Relaxed structures from a DFT study of these cases:
- bis(ethylcyclopentadienyl)ruthenium adsorbed on a full inhibitor layer of HCOOH (bound by HCOOH + OH* → CHO2* + H2O; 1.4 per nm²) on methylated amorphous SiO2 (a model of SiOCH), with 2.8 Si-CH3 and 1.4 OH per nm²
- the reaction [CHO2]* + Ru(EtCp)2 → EtCp* + [CHO2]Ru(EtCp) (Ru(EtCp)2 = bis(ethylcyclopentadienyl)ruthenium) at a full inhibitor layer of HCOOH (bound by HCOOH + OH* → CHO2* + H2O; 1.4 per nm²) on methylated amorphous SiO2 (a model of SiOCH), with 2.8 Si-CH3 and 1.4 OH per nm²
- bis(ethylcyclopentadienyl)ruthenium adsorbed on a full inhibitor layer of HCOOH (bound by HCOOH + OH* → CHO2* + H2O; 1.4 per nm²), less one molecule per cell, on methylated amorphous SiO2 (a model of SiOCH), with 2.8 Si-CH3 and 1.4 OH per nm²
- the reaction O-H* + Ru(EtCp)2 → O-Ru(EtCp)* + EtCpH (Ru(EtCp)2 = bis(ethylcyclopentadienyl)ruthenium) at a full inhibitor layer of HCOOH (bound by HCOOH + OH* → CHO2* + H2O; 1.4 per nm²), less one molecule per cell, on methylated amorphous SiO2 (a model of SiOCH), with 2.8 Si-CH3 and 1.4 OH per nm²
- the reaction [CHO2]* + Ru(EtCp)2 → EtCp* + [CHO2]Ru(EtCp) (Ru(EtCp)2 = bis(ethylcyclopentadienyl)ruthenium) at a full inhibitor layer of HCOOH (bound by HCOOH + OH* → CHO2* + H2O; 1.4 per nm²), less one molecule per cell, on methylated amorphous SiO2 (a model of SiOCH), with 2.8 Si-CH3 and 1.4 OH per nm²

They can include metastable forms and reference structures, such as a clean host or a free molecule. Learned potentials proposed many of the starting structures, and made any amorphous part.

A slab (C19H38O57RuSi29), relaxed in r2SCAN+rVV10 with the first 34 atoms held:
144
Lattice="12.0481 0 0 -0.1842 12.0409 0 0 0 27.5" pbc="T T F"
H 6.495 8.504 6
H 1.397 2.37 6.221
H 5.891 4.253 6.189
H 11.44 11.547 6.235
O 0.269 11.591 6.618
O 0.771 2.226 6.933
O 8.161 3.645 7.092
H 10.633 4.226 7.212
Si 6.606 3.958 7.436
Si 6.571 8.685 7.449
Si 0.771 0.764 7.654
O 7.192 10.182 7.743
H 2.94 4.14 7.884
Si 9.444 3.98 8.027
O 5.941 2.668 8.148
O 7.549 7.546 8.092
O 5.076 8.57 8.086
O 2.237 0.405 8.21
O 6.488 5.182 8.481
O 9.145 0.083 8.704
O 11.695 0.874 8.784
O 9.067 5.368 8.81
O 3.884 10.753 8.875
O 9.703 2.679 8.951
Si 7.654 6.183 8.968
Si 7.948 10.878 9
Si 3.326 0.06 9.347
Si 10.2 1.178 9.301
Si 4.285 9.267 9.312
O 8.806 9.659 9.647
O 2.968 8.441 9.835
O 6.863 11.426 10.101
O 5.329 9.28 10.562
O 2.308 11.819 10.685
Si 2.995 4.293 9.323
O 3.004 5.887 9.467
O 4.482 1.157 9.664
Si 5.359 2.52 9.664
O 4.353 3.73 9.993
O 1.753 3.592 10.1
O 7.308 6.473 10.514
Si 2.843 7.023 10.572
O 6.555 2.675 10.769
O 10.316 1.084 10.915
Si 9.191 9.505 11.225
O 1.391 6.811 11.266
O 10.655 10.072 11.527
O 11.742 3.203 11.614
Si 1.315 3.303 11.635
O 4.13 7.03 11.577
O 9.012 7.989 11.73
Si 7.071 11.483 11.711
O 9.059 3.137 11.934
Si 7.673 7.101 11.949
Si 4.965 8.396 11.914
O 7.886 0.874 12.036
Si 10.473 2.281 12
Si 7.563 2.443 12.019
Si 2.009 0.298 12.127
O 2.031 1.928 12.144
O 8.155 10.371 12.106
O 0.309 11.865 12.348
O 6.404 7.965 12.521
O 1.728 4.583 12.566
Si 1.177 6.109 12.722
O 5.834 11.285 12.734
Si 11.427 10.646 12.827
O 3.978 9.247 12.868
O 8.003 5.962 13.021
O 11.723 6.076 13.345
O 0.269 9.381 13.306
O 2.729 11.609 13.257
O 10.757 1.78 13.509
O 6.975 2.82 13.484
O 1.943 7.176 13.698
H 9.205 3.874 13.753
Si 3.344 10.275 13.949
H 0.721 2.679 14.036
O 10.429 11.258 13.973
Si 1.144 8.467 14.321
Si 5.919 11.297 14.394
Si 10.254 0.696 14.632
O 9.145 4.273 14.634
Si 8.502 5.777 14.558
O 8.656 1.067 14.672
H 7.031 9.185 14.743
H 8.244 10.456 14.727
Si 7.28 1.919 14.841
O 6.116 0.786 14.9
C 1.29 2.448 14.947
Si 11.312 6.451 14.909
O 9.725 6.805 14.916
O 2.27 9.48 14.882
O 4.508 10.721 14.954
C 7.24 10.209 15.061
O 2.237 3.136 15.281
H 6.237 5.498 15.445
O 0.091 7.808 15.356
O 0.777 1.41 15.537
H 11.418 4.164 15.747
C 7.112 6.088 15.719
H 6.835 7.143 15.667
H 11.609 10.184 15.839
C 11.794 5.127 16.082
H 0.833 5.056 16.151
H 7.2 10.24 16.153
H 3.566 1.292 16.393
C 10.508 0.616 16.507
C 7.147 2.798 16.45
H 6.192 3.323 16.523
H 7.956 3.494 16.644
H 9.473 0.302 16.749
H 7.375 5.866 16.754
H 9.357 9.707 16.773
C 11.452 10.274 16.911
H 10.498 2.862 17.045
H 11.395 5.332 17.08
H 10.434 8.366 17.13
H 2.774 10.548 17.077
H 7.151 2.028 17.227
C 10.794 1.863 17.33
C 10.251 9.421 17.328
C 11.249 11.709 17.264
C 3.122 1.371 17.374
H 0.309 9.898 17.395
H 2.718 3.57 17.528
Ru 0.936 1.209 17.647
C 2.652 2.592 17.969
H 4.211 10.87 18
C 3.117 10.897 18.053
C 2.876 0.279 18.25
H 10.042 9.545 18.394
C 11.453 0.103 18.62
C 11.08 1.483 18.653
H 2.934 8.928 18.924
C 2.638 9.954 19.148
C 2.076 2.247 19.216
H 1.55 9.971 19.241
C 2.199 0.832 19.389
H 11.053 2.119 19.527
H 11.524 11.532 19.473
H 1.619 2.932 19.915
H 3.061 10.22 20.119
H 1.863 0.272 20.248

A slab (C11H28O55Si29), relaxed in r2SCAN+rVV10 with the first 34 atoms held:
123
Lattice="12.0481 0 0 -0.1842 12.0409 0 0 0 27.5" pbc="T T F"
H 6.495 8.504 6
H 1.397 2.37 6.221
H 5.891 4.253 6.189
H 11.44 11.547 6.235
O 0.269 11.591 6.618
O 0.771 2.226 6.933
O 8.161 3.645 7.092
H 10.633 4.226 7.212
Si 6.606 3.958 7.436
Si 6.571 8.685 7.449
Si 0.771 0.764 7.654
O 7.192 10.182 7.743
H 2.94 4.14 7.884
Si 9.444 3.98 8.027
O 5.941 2.668 8.148
O 7.549 7.546 8.092
O 5.076 8.57 8.086
O 2.237 0.405 8.21
O 6.488 5.182 8.481
O 9.145 0.083 8.704
O 11.695 0.874 8.784
O 9.067 5.368 8.81
O 3.884 10.753 8.875
O 9.703 2.679 8.951
Si 7.654 6.183 8.968
Si 7.948 10.878 9
Si 3.326 0.06 9.347
Si 10.2 1.178 9.301
Si 4.285 9.267 9.312
O 8.806 9.659 9.647
O 2.968 8.441 9.835
O 6.863 11.426 10.101
O 5.329 9.28 10.562
O 2.308 11.819 10.685
Si 3.008 4.293 9.331
O 3.028 5.89 9.455
O 4.48 1.159 9.665
Si 5.368 2.515 9.667
O 4.372 3.734 9.995
O 1.787 3.609 10.157
O 7.305 6.471 10.514
Si 2.86 7.018 10.567
O 6.558 2.659 10.781
O 10.318 1.076 10.91
Si 9.202 9.487 11.213
O 1.411 6.785 11.257
O 10.683 10.034 11.463
O 11.736 3.212 11.593
O 4.142 7.026 11.574
Si 1.306 3.306 11.679
O 9.016 7.976 11.728
Si 7.085 11.467 11.713
O 9.064 3.127 11.935
Si 4.97 8.397 11.914
O 7.9 0.859 12.044
Si 10.482 2.28 11.984
Si 7.572 2.427 12.027
Si 7.672 7.094 11.951
Si 2.011 0.297 12.134
O 8.184 10.366 12.098
O 2.002 1.931 12.217
O 0.308 11.86 12.325
O 6.409 7.967 12.521
O 1.675 4.577 12.646
Si 1.145 6.123 12.717
O 5.859 11.252 12.743
Si 11.444 10.615 12.761
O 3.972 9.243 12.856
O 7.992 5.95 13.021
O 0.321 9.379 13.231
O 11.667 6.167 13.273
O 2.731 11.606 13.26
O 10.787 1.753 13.481
O 7.005 2.794 13.503
H 9.233 3.879 13.749
O 1.921 7.16 13.715
O 10.4 11.204 13.879
Si 3.352 10.27 13.95
Si 1.141 8.481 14.304
Si 5.941 11.262 14.408
Si 10.239 0.636 14.536
O 9.177 4.279 14.628
Si 8.492 5.765 14.561
O 8.669 1.004 14.7
H 8.262 10.39 14.722
H 7.025 9.147 14.789
O 6.134 0.757 14.899
Si 7.298 1.881 14.857
Si 11.286 6.508 14.858
O 9.694 6.816 14.923
O 2.276 9.472 14.871
O 4.525 10.693 14.95
C 7.26 10.173 15.08
O 0.029 7.881 15.31
H 6.234 5.43 15.44
H 11.795 4.202 15.475
C 7.095 6.039 15.719
H 6.792 7.087 15.671
H 11.652 10.104 15.789
C 11.922 5.177 15.937
H 0.942 5.342 16.1
H 7.246 10.226 16.172
C 10.84 0.698 16.314
C 7.203 2.76 16.465
H 10.457 2.929 16.506
H 6.262 3.304 16.556
H 8.028 3.442 16.646
C 11.146 2.113 16.663
C -0.17 11.987 16.717
H 9.947 0.321 16.832
H 7.361 5.819 16.753
C -0.112 10.507 16.76
H 11.436 5.16 16.915
H 0.911 10.187 16.963
C 0.937 0.842 17.147
C 0.376 2.175 17.106
H 7.207 1.991 17.242
H 0.904 3.073 17.392
H 1.929 0.595 17.503
H 9.945 10.127 17.566
H 11.088 8.807 17.797
C 10.987 9.893 17.796
H 11.205 10.266 18.798
